Relaxed surfaces of CoNiRh4O8 (F-43m)

Miller indices refer to the conventional cell with roughly a = 8.5 Å. A slab's termination, or an adsorbate's site, needn't be the most stable one. Unless it was free, the lattice is the bulk crystal's, which may come from another functional.

A (111) slab (6 Co, 6 Ni, 48 O and 24 Rh atoms, net moment 4.6 μB), relaxed in r2SCAN with the first 32 atoms held:
84
Lattice="5.9785 0 0 0 10.3746 0 0 0 28.5897" pbc="T T F"
Rh 2.989 1.403 11.536
Rh 0 6.59 11.536
Ni 2.989 4.789 12.112
Ni 0 9.977 12.112
O 1.612 0.543 12.799
O 4.367 0.543 12.799
O 1.378 5.73 12.799
O 4.601 5.73 12.799
O 2.989 2.975 12.878
O 0 3.075 12.902
O 0 8.163 12.878
O 2.989 8.262 12.902
Rh 1.491 2.192 14.004
Rh 4.488 2.192 14.004
Rh 0 4.788 14.003
Rh 1.499 7.379 14.004
Rh 4.48 7.379 14.004
Rh 2.989 9.975 14.003
O 2.989 1.357 15.093
O 0 6.544 15.093
O 0 1.41 15.18
O 1.368 3.845 15.212
O 4.611 3.845 15.212
O 2.989 6.598 15.18
O 1.621 9.032 15.212
O 4.357 9.032 15.212
Co 2.989 4.741 15.867
Co 0 9.928 15.867
Rh 0 2.979 16.478
Rh 2.989 8.166 16.478
Ni 2.989 1.178 17.054
Ni 0 6.366 17.054
Ni 0 3.208 7.643
Ni 2.989 8.396 7.643
O 1.557 4.098 8.046
O 4.422 4.098 8.046
O 1.432 9.286 8.046
O 4.546 9.286 8.046
O 0 1.418 8.064
O 2.989 1.481 8.055
O 2.989 6.606 8.064
O 0 6.668 8.055
Rh 1.491 0.602 9.048
Rh 4.488 0.602 9.048
Rh 1.498 5.789 9.048
Rh 4.48 5.789 9.048
Rh 2.989 3.207 9.057
Rh 0 8.394 9.057
O 2.989 4.957 10.181
O 0 10.144 10.181
O 1.614 2.261 10.285
O 4.364 2.261 10.285
O 0 5.014 10.257
O 1.375 7.449 10.285
O 4.603 7.449 10.285
O 2.989 10.201 10.257
Co 0 3.159 10.92
Co 2.989 8.347 10.92
O 1.377 2.118 17.745
O 4.601 2.118 17.745
O 1.612 7.305 17.745
O 4.367 7.305 17.745
O 0 4.55 17.828
O 2.989 4.646 17.832
O 2.989 9.738 17.828
O 0 9.834 17.832
Rh 0 1.186 18.947
Rh 2.989 6.373 18.947
Rh 1.494 3.761 18.96
Rh 4.485 3.761 18.96
Rh 1.496 8.949 18.96
Rh 4.483 8.949 18.96
O 0 2.901 19.988
O 2.989 8.089 19.988
O 1.382 0.237 20.144
O 4.596 0.237 20.144
O 2.989 2.973 20.11
O 1.607 5.424 20.144
O 4.371 5.424 20.144
O 0 8.16 20.11
Co 2.989 1.144 20.232
Co 0 6.331 20.232
Rh 2.989 4.63 21.562
Rh 0 9.817 21.562

A (310) slab (8 Co, 8 Ni, 64 O and 32 Rh atoms, net moment 8 μB), relaxed in r2SCAN:
112
Lattice="8.3768 0 0 0 13.4325 0 0 0 25.352" pbc="T T F"
O 3.3 4.357 7.323
O 3.184 11.191 7.3
Rh 5.253 4.125 7.749
O 5.235 6.085 7.943
Rh 3.222 6.24 7.952
Rh 2.97 12.906 7.956
O 5.001 13.147 8.04
O 1.11 13.196 7.989
Ni 2.242 3.058 8.094
O 1.198 6.391 8.068
Co 3.862 9.878 8.26
Rh 5.224 1.579 8.58
O 7.248 1.675 8.628
O 3.175 1.511 8.678
O 3.128 8.202 8.658
Rh 1.033 8.317 8.66
O 7.45 8.443 8.748
Co 8.337 0.327 9.2
Ni 6.313 6.998 9.21
Rh 7.334 3.568 9.296
Rh 7.377 10.316 9.31
O 1.001 3.705 9.376
O 0.949 10.183 9.354
O 5.306 10.427 9.376
O 5.351 3.426 9.485
Rh 1.065 5.668 9.941
O 3.123 5.775 9.889
Rh 5.222 12.41 9.939
O 3.195 12.508 9.925
O 7.409 5.524 10.024
O 7.275 12.31 10.023
O 1.135 7.628 10.521
Rh 3.119 0.954 10.643
Rh 3.166 7.679 10.639
Ni 2.021 10.998 10.628
O 5.127 0.856 10.657
O 1.062 1.003 10.749
O 5.203 7.741 10.746
Co 4.157 4.344 10.768
O 7.271 9.847 11.243
Rh 1.039 2.988 11.321
Rh 5.241 9.717 11.307
O 3.074 2.856 11.363
O 3.203 9.59 11.38
O 7.421 3.116 11.453
O 1.004 4.946 11.893
O 5.297 11.681 11.881
Ni 6.258 1.652 11.987
Rh 7.347 5.039 12.007
Co 0.025 8.388 11.995
Rh 7.333 11.748 11.986
O 5.308 5.088 12.132
O 0.998 11.768 12.128
O 3.086 0.387 12.628
O 3.204 7.141 12.611
O 7.392 0.215 12.741
Rh 1.05 0.305 12.673
O 7.275 6.969 12.724
Rh 5.238 7.051 12.679
O 1.12 2.267 13.22
O 5.187 9.02 13.224
Rh 3.158 2.317 13.344
Ni 2.069 5.704 13.365
Rh 3.145 9.041 13.366
Co 4.214 12.4 13.357
O 5.193 2.41 13.459
O 1.109 9.107 13.471
O 3.233 4.24 13.899
Rh 5.228 4.368 14.031
O 7.263 4.5 13.989
Rh 1.053 11.071 14.045
O 7.391 11.198 13.972
O 3.082 10.941 14.109
Co 8.346 3.012 14.584
O 5.251 6.353 14.603
O 1.015 13.047 14.606
Rh 7.308 6.402 14.709
O 0.938 6.5 14.694
Ni 6.209 9.791 14.724
Rh 7.354 13.109 14.713
O 5.324 13.16 14.831
O 3.22 1.832 15.328
O 3.086 8.478 15.329
Rh 5.253 1.688 15.411
O 7.383 8.281 15.427
Rh 1.033 8.378 15.413
O 7.311 1.581 15.463
O 1.163 3.93 15.867
O 5.189 3.651 15.976
O 1.117 10.361 15.976
Rh 3.189 10.473 16.042
O 5.137 10.605 15.998
Ni 2.125 0.358 16.142
Rh 3.145 3.788 16.056
Co 4.148 7.029 16.152
O 3.262 12.346 16.604
O 3.06 5.681 16.724
O 7.363 5.845 16.674
Rh 5.221 12.472 16.692
O 7.317 12.586 16.694
Rh 1.035 5.777 16.772
Co 8.051 10.91 17.092
O 5.386 0.965 17.284
Ni 6.43 4.298 17.258
O 0.812 7.642 17.312
Rh 7.41 1.115 17.4
O 1.046 1.271 17.409
O 5.298 7.593 17.363
Rh 7.158 7.883 17.396
Rh 1.064 3.231 17.603
O 7.489 2.999 18.029
O 7.373 9.597 18.052

A (111) slab (6 Co, 6 Ni, 48 O and 24 Rh atoms, net moment 9 μB), relaxed in r2SCAN with the first 34 atoms held:
84
Lattice="5.9785 0 0 0 10.3746 0 0 0 29.1659" pbc="T T F"
Co 0 3.164 11.501
Co 2.989 8.351 11.501
Rh 2.989 1.403 12.112
Rh 0 6.59 12.112
Ni 2.989 4.789 12.688
Ni 0 9.977 12.688
O 1.612 0.543 13.375
O 4.367 0.543 13.375
O 1.378 5.73 13.375
O 4.601 5.73 13.375
O 2.989 2.975 13.454
O 0 3.075 13.479
O 0 8.163 13.454
O 2.989 8.262 13.479
Rh 1.491 2.192 14.58
Rh 4.488 2.192 14.58
Rh 0 4.788 14.579
Rh 1.499 7.379 14.58
Rh 4.48 7.379 14.58
Rh 2.989 9.975 14.579
O 2.989 1.357 15.669
O 0 6.544 15.669
O 0 1.41 15.756
O 1.368 3.845 15.788
O 4.611 3.845 15.788
O 2.989 6.598 15.756
O 1.621 9.032 15.788
O 4.357 9.032 15.788
Co 2.989 4.741 16.443
Co 0 9.928 16.443
Rh 0 2.979 17.054
Rh 2.989 8.166 17.054
Ni 2.989 1.178 17.63
Ni 0 6.366 17.63
Rh 2.989 4.963 7.04
Ni 0 3.191 8.149
Ni 2.989 8.429 8.202
O 1.581 4.123 8.471
O 4.397 4.123 8.471
O 2.989 6.582 8.497
O 0 1.422 8.624
O 2.989 1.486 8.633
O 0 6.676 8.629
O 1.425 9.288 8.62
O 4.554 9.288 8.62
Rh 1.489 0.608 9.626
Rh 4.49 0.608 9.626
Rh 2.989 3.206 9.641
Rh 1.49 5.797 9.631
Rh 4.489 5.797 9.631
Rh 0 8.399 9.642
O 2.989 4.967 10.748
O 0 5.021 10.824
O 0 10.153 10.761
O 2.989 10.203 10.828
O 1.621 2.275 10.856
O 4.358 2.275 10.856
O 1.38 7.44 10.858
O 4.599 7.44 10.858
O 1.381 2.116 18.323
O 4.598 2.116 18.323
O 1.6 7.322 18.319
O 4.378 7.322 18.319
O 0 4.55 18.395
O 2.989 4.654 18.4
O 2.989 9.736 18.4
O 0 9.84 18.409
Rh 0 1.2 19.516
Rh 1.494 3.774 19.54
Rh 4.485 3.774 19.54
Rh 2.989 6.38 19.523
Rh 1.5 8.957 19.532
Rh 4.478 8.957 19.532
O 0 2.91 20.551
O 2.989 2.944 20.566
O 1.55 5.481 20.582
O 4.429 5.481 20.582
O 2.989 8.098 20.557
O 1.411 0.27 20.706
O 4.568 0.27 20.706
O 0 8.181 20.703
Co 2.989 1.182 20.828
Co 0 6.352 20.79
Rh 0 9.821 22.12

A (100) slab (4 Co, 4 Ni, 32 O and 16 Rh atoms, net moment 7.8 μB), relaxed in r2SCAN with the first 25 atoms held:
56
Lattice="5.9785 0 0 0 6.1205 0 0 0 30.0276" pbc="T T F"
Rh 2.989 1.533 11.406
Rh 2.989 4.588 11.406
O 1.612 3.06 11.457
O 4.367 3.06 11.457
Co 0 0 12.468
O 2.989 1.688 13.468
Rh 1.491 3.06 13.5
Rh 4.488 3.06 13.5
O 2.989 4.432 13.468
O 0 1.65 13.563
O 0 4.471 13.563
Ni 2.989 0 14.481
O 1.368 3.06 15.547
O 4.611 3.06 15.547
O 1.378 0 15.646
O 4.601 0 15.646
Rh 0 1.528 15.595
Rh 0 4.593 15.595
Co 2.989 3.06 16.657
Rh 1.499 0 17.688
Rh 4.48 0 17.688
O 0 1.372 17.656
O 0 4.749 17.656
O 2.989 1.411 17.751
O 2.989 4.71 17.751
O 1.267 0 7.324
O 4.711 0 7.324
Rh 0 1.564 7.312
Rh 0 4.556 7.312
O 1.332 3.06 7.365
O 4.646 3.06 7.365
Co 2.989 3.06 8.221
Rh 1.505 0 9.31
Rh 4.473 0 9.31
O 0 1.358 9.293
O 0 4.762 9.293
O 2.989 1.402 9.378
O 2.989 4.718 9.378
Ni 0 3.06 10.295
O 1.632 0 11.39
O 4.346 0 11.39
Ni 0 3.06 18.636
O 1.607 0 19.745
O 4.371 0 19.745
O 1.623 3.06 19.722
O 4.355 3.06 19.722
Rh 2.989 1.557 19.769
Rh 2.989 4.564 19.769
Co 0 0 20.919
O 2.989 1.755 21.854
O 2.989 4.366 21.854
O 0 1.601 21.987
Rh 1.358 3.06 21.956
Rh 4.62 3.06 21.956
O 0 4.52 21.987
Ni 2.989 0 22.313

A (311) slab (10 Co, 10 Ni, 80 O and 40 Rh atoms, net moment 10.7 μB), relaxed in r2SCAN with the first 46 atoms held:
140
Lattice="10.2915 0 0 -3.3454 11.4971 0 0 0 26.7254" pbc="T T F"
O 5.071 0.148 11.204
O 10.13 0.19 11.178
O 3.398 5.896 11.204
O 8.458 5.938 11.178
O 4.234 3.228 11.262
O 2.562 8.977 11.262
Rh 5.131 4.975 11.784
Rh 3.458 10.724 11.784
O 7.721 0.974 12.351
O 1.798 3.998 12.398
O 6.868 4.053 12.364
O 6.048 6.722 12.351
O 0.125 9.746 12.398
O 5.196 9.802 12.364
O 2.575 1.101 12.554
O 0.902 6.85 12.554
Ni -0.087 3.46 12.736
Ni -1.76 9.209 12.736
Rh 4.229 0.037 13.079
Rh 9.375 0.04 13.083
Rh 3.39 2.91 13.082
Rh 2.556 5.785 13.079
Rh 7.702 5.788 13.083
Rh 1.717 8.659 13.082
Co 6.83 2.39 13.409
Co 5.157 8.139 13.409
O 4.234 4.689 13.584
O 2.562 10.437 13.584
O -0.075 1.777 13.795
O 4.985 1.819 13.769
O -1.748 7.526 13.795
O 3.312 7.567 13.769
O -0.912 4.857 13.852
O -2.584 10.606 13.852
Rh 1.658 0.856 14.374
Rh -0.015 6.605 14.374
O 2.575 2.603 14.942
O 0.902 8.352 14.942
O 6.943 5.627 14.989
O 1.723 5.682 14.954
O 0.05 11.431 14.954
O 5.271 11.376 14.989
O 7.721 2.73 15.144
O 6.048 8.479 15.144
Ni 5.059 5.09 15.327
Ni 3.386 10.838 15.327
O 1.747 0.787 7.404
O 6.94 0.778 7.368
O 0.947 3.667 7.444
O 6.059 3.666 7.361
O 0.075 6.536 7.404
O 5.267 6.526 7.368
O -0.726 9.416 7.444
O 4.386 9.415 7.361
Ni 0.027 0.246 7.831
Ni -1.646 5.995 7.831
Rh 2.526 2.527 7.95
Rh 7.432 2.508 7.928
Rh 0.854 8.275 7.95
Rh 5.759 8.257 7.928
Rh 1.66 5.484 7.953
Rh -0.013 11.232 7.953
Co 5.164 4.956 8.197
Co 3.491 10.704 8.197
O 4.061 1.454 8.598
O 9.306 1.636 8.633
O 8.516 4.278 8.628
O 3.305 4.362 8.587
O 2.388 7.202 8.598
O 7.633 7.384 8.633
O 6.843 10.026 8.628
O 1.633 10.111 8.587
Rh -0.041 3.361 9.159
Rh -1.713 9.109 9.159
O 1.707 2.455 9.759
O 0.905 5.097 9.751
O 0.034 8.204 9.759
O -0.767 10.845 9.751
O 6.97 2.395 9.874
O 5.298 8.144 9.874
O 6.038 5.227 9.984
O 4.365 10.975 9.984
Ni 5.051 1.815 10.114
Ni 3.379 7.564 10.114
Rh 8.536 1.287 10.488
Rh 2.566 4.17 10.488
Rh 7.706 4.162 10.497
Rh 6.863 7.036 10.488
Rh 0.893 9.918 10.488
Rh 6.033 9.911 10.497
Co 1.687 0.781 10.823
Co 0.015 6.529 10.823
O 9.364 3.056 11.008
O 7.691 8.805 11.008
Rh 4.232 1.666 15.665
Rh 9.374 1.662 15.674
Rh 8.538 4.538 15.689
Rh 2.56 7.414 15.665
Rh 7.702 7.41 15.674
Rh 6.865 10.286 15.689
Co 1.654 4.002 15.888
Co -0.019 9.751 15.888
O 0.756 0.594 16.201
O 5.137 3.363 16.234
O -0.917 6.343 16.201
O 3.465 9.112 16.234
O 5.935 0.78 16.303
O 4.262 6.529 16.303
O -0.176 3.44 16.373
O -1.849 9.188 16.373
Rh 6.79 2.471 16.976
Rh 5.117 8.22 16.976
O 2.769 4.414 17.447
O 1.096 10.163 17.447
O 3.466 1.5 17.551
O 8.551 1.552 17.555
O 7.759 4.199 17.555
O 1.794 7.249 17.551
O 6.878 7.3 17.555
O 6.086 9.947 17.555
Ni 1.642 0.889 18.003
Ni -0.03 6.637 18.003
Co 6.539 5.528 18.133
Co 4.867 11.277 18.133
Rh 5.078 0.419 18.306
Rh -0.792 3.281 18.266
Rh 4.26 3.289 18.276
Rh 3.405 6.168 18.306
Rh -2.465 9.029 18.266
Rh 2.588 9.038 18.276
O 5.807 2.188 18.8
O 0.885 2.415 18.843
O 0.097 4.941 18.848
O 4.135 7.936 18.8
O -0.787 8.163 18.843
O -1.575 10.69 18.848
O 4.971 5.057 18.924
O 3.298 10.806 18.924
Rh 1.908 4.107 19.081
Rh 0.235 9.855 19.081

A (211) slab (6 Co, 6 Ni, 48 O and 24 Rh atoms, net moment 3.7 μB), relaxed in r2SCAN with the first 36 atoms held:
84
Lattice="5.9785 0 0 0 14.8329 0 0 0 24.777" pbc="T T F"
Ni 2.989 5.875 10.627
O 0 11.588 10.565
Rh 2.989 0.353 10.68
O 2.989 3.91 10.744
Rh 0 7.765 10.683
Co 2.989 9.63 10.694
O 2.989 11.609 10.665
O 0 3.995 10.801
Rh 1.491 2.796 11.545
Rh 4.488 2.796 11.545
O 1.621 13.894 11.506
O 4.357 13.894 11.506
O 1.378 6.533 11.588
O 4.601 6.533 11.588
O 2.989 1.646 12.294
O 0 1.667 12.394
Rh 0 5.244 12.409
Ni 0 10.766 12.355
Rh 2.989 12.656 12.412
Co 0 14.52 12.422
O 0 8.801 12.472
O 2.989 8.886 12.529
O 1.368 3.952 13.235
O 4.611 3.952 13.235
Rh 1.499 7.687 13.274
Rh 4.48 7.687 13.274
O 1.612 11.424 13.316
O 4.367 11.424 13.316
O 0 6.536 14.022
Ni 2.989 0.824 14.083
Rh 0 2.714 14.14
O 2.989 6.558 14.122
Rh 2.989 10.135 14.137
Co 2.989 4.578 14.15
O 2.989 13.692 14.201
O 0 13.777 14.257
O 0 8.961 7.324
O 2.989 8.99 7.278
Ni 2.989 10.805 7.569
Rh 2.989 5.683 7.877
Rh 1.5 7.909 8.047
Rh 4.478 7.909 8.047
O 1.662 4.202 8.134
O 4.317 4.202 8.134
O 1.429 11.484 8.272
O 4.55 11.484 8.272
Rh 2.989 2.963 8.947
Co 0 4.74 8.912
O 0 6.731 8.939
Rh 0 10.307 8.938
O 2.989 7.086 9.105
O 0 13.864 9.111
O 2.989 13.915 9.14
Ni 0 0.858 9.218
Rh 1.492 12.749 9.784
Rh 4.487 12.749 9.784
O 1.605 1.646 9.872
O 4.374 1.646 9.872
O 1.346 9.049 9.862
O 4.632 9.049 9.862
O 1.64 8.818 14.967
O 4.339 8.818 14.967
Rh 1.497 12.57 15.013
Rh 4.482 12.57 15.013
O 1.381 1.526 15.07
O 4.598 1.526 15.07
Co 0 9.657 15.376
O 2.989 11.416 15.684
Rh 0 0.252 15.88
O 0 3.847 15.852
O 2.989 3.825 15.885
Ni 0 5.863 15.932
Rh 2.989 7.415 15.905
O 0 11.469 15.872
O 1.565 6.404 16.589
O 4.414 6.404 16.589
Rh 1.522 2.735 16.654
Rh 4.457 2.735 16.654
O 1.411 13.815 16.666
O 4.567 13.815 16.666
Co 2.989 14.658 17.057
O 0 1.598 17.383
O 2.989 1.594 17.389
Rh 0 12.561 17.734
